Relaxed crystal structures

Sr4O3 (R-3m), relaxed in r2SCAN+rVV10:
{"group": "R-3m", "cell": {"a": 3.7, "c": 37.128}, "sites": [["Sr", "6c", 0, 0, 0.1181], ["Sr", "6c", 0, 0, 0.3725], ["O", "3a", 0, 0, 0], ["O", "6c", 0, 0, 0.2537]]}

Sr4BiO3 (R-3m), relaxed in r2SCAN+rVV10:
{"group": "R-3m", "cell": {"a": 3.743, "c": 41.316}, "sites": [["Sr", "6c", 0, 0, 0.1046], ["Sr", "6c", 0, 0, 0.3682], ["O", "3a", 0, 0, 0], ["O", "6c", 0, 0, 0.2624], ["Bi", "3b", 0, 0, 0.5]]}

Sr4O3 (R-3m), relaxed in r2SCAN+rVV10:
{"group": "R-3m", "cell": {"a": 3.697, "c": 74.414}, "sites": [["Sr", "3a", 0, 0, 0], ["Sr", "3b", 0, 0, 0.5], ["Sr", "6c", 0, 0, 0.1183], ["Sr", "6c", 0, 0, 0.2547], ["Sr", "6c", 0, 0, 0.3726], ["O", "6c", 0, 0, 0.0592], ["O", "6c", 0, 0, 0.3136], ["O", "6c", 0, 0, 0.4322]]}

Sr11O9 (R-3m), relaxed in r2SCAN+rVV10:
{"group": "R-3m", "cell": {"a": 3.679, "c": 101.109}, "sites": [["Sr", "3b", 0, 0, 0.5], ["Sr", "6c", 0, 0, 0.0436], ["Sr", "6c", 0, 0, 0.131], ["Sr", "6c", 0, 0, 0.2316], ["Sr", "6c", 0, 0, 0.3188], ["Sr", "6c", 0, 0, 0.406], ["O", "3a", 0, 0, 0], ["O", "6c", 0, 0, 0.0874], ["O", "6c", 0, 0, 0.2751], ["O", "6c", 0, 0, 0.3625], ["O", "6c", 0, 0, 0.45]]}

Sr9O7 (P-3m1), relaxed in r2SCAN+rVV10:
{"group": "P-3m1", "cell": {"a": 3.689, "c": 27.774}, "sites": [["Sr", "1b", 0, 0, 0.5], ["Sr", "2d", "1/3", "2/3", 0.0528], ["Sr", "2c", 0, 0, 0.1583], ["Sr", "2d", "1/3", "2/3", 0.7362], ["Sr", "2d", "1/3", "2/3", 0.3703], ["O", "1a", 0, 0, 0], ["O", "2d", "1/3", "2/3", 0.8941], ["O", "2d", "1/3", "2/3", 0.2118], ["O", "2c", 0, 0, 0.3181]]}

Sr9O7 (P-6m2), relaxed in r2SCAN+rVV10:
{"group": "P-6m2", "cell": {"a": 3.672, "c": 27.95}, "sites": [["Sr", "1b", 0, 0, 0.5], ["Sr", "2h", "1/3", "2/3", 0.0551], ["Sr", "2g", 0, 0, 0.1606], ["Sr", "2i", "2/3", "1/3", 0.2658], ["Sr", "2h", "1/3", "2/3", 0.3718], ["O", "1a", 0, 0, 0], ["O", "2i", "2/3", "1/3", 0.1081], ["O", "2h", "1/3", "2/3", 0.2138], ["O", "2g", 0, 0, 0.3199]]}

Sr11O8 (R-3m), relaxed in r2SCAN+rVV10:
{"group": "R-3m", "cell": {"a": 3.704, "c": 102.862}, "sites": [["Sr", "3a", 0, 0, 0], ["Sr", "6c", 0, 0, 0.0853], ["Sr", "6c", 0, 0, 0.1839], ["Sr", "6c", 0, 0, 0.2765], ["Sr", "6c", 0, 0, 0.3618], ["Sr", "6c", 0, 0, 0.4474], ["O", "6c", 0, 0, 0.0427], ["O", "6c", 0, 0, 0.2335], ["O", "6c", 0, 0, 0.3191], ["O", "6c", 0, 0, 0.4046]]}

Sr9O7 (R-3m), relaxed in r2SCAN+rVV10:
{"group": "R-3m", "cell": {"a": 3.687, "c": 83.452}, "sites": [["Sr", "3b", 0, 0, 0.5], ["Sr", "6c", 0, 0, 0.3158], ["Sr", "6c", 0, 0, 0.0527], ["Sr", "6c", 0, 0, 0.4212], ["Sr", "6c", 0, 0, 0.21], ["O", "3a", 0, 0, 0], ["O", "6c", 0, 0, 0.3686], ["O", "6c", 0, 0, 0.2628], ["O", "6c", 0, 0, 0.1058]]}

Sr9O7 (R-3m), relaxed in PBEsol:
{"group": "R-3m", "cell": {"a": 3.666, "c": 83.304}, "sites": [["Sr", "3b", 0, 0, 0.5], ["Sr", "6c", 0, 0, 0.3158], ["Sr", "6c", 0, 0, 0.0527], ["Sr", "6c", 0, 0, 0.4212], ["Sr", "6c", 0, 0, 0.21], ["O", "3a", 0, 0, 0], ["O", "6c", 0, 0, 0.3686], ["O", "6c", 0, 0, 0.2627], ["O", "6c", 0, 0, 0.106]]}
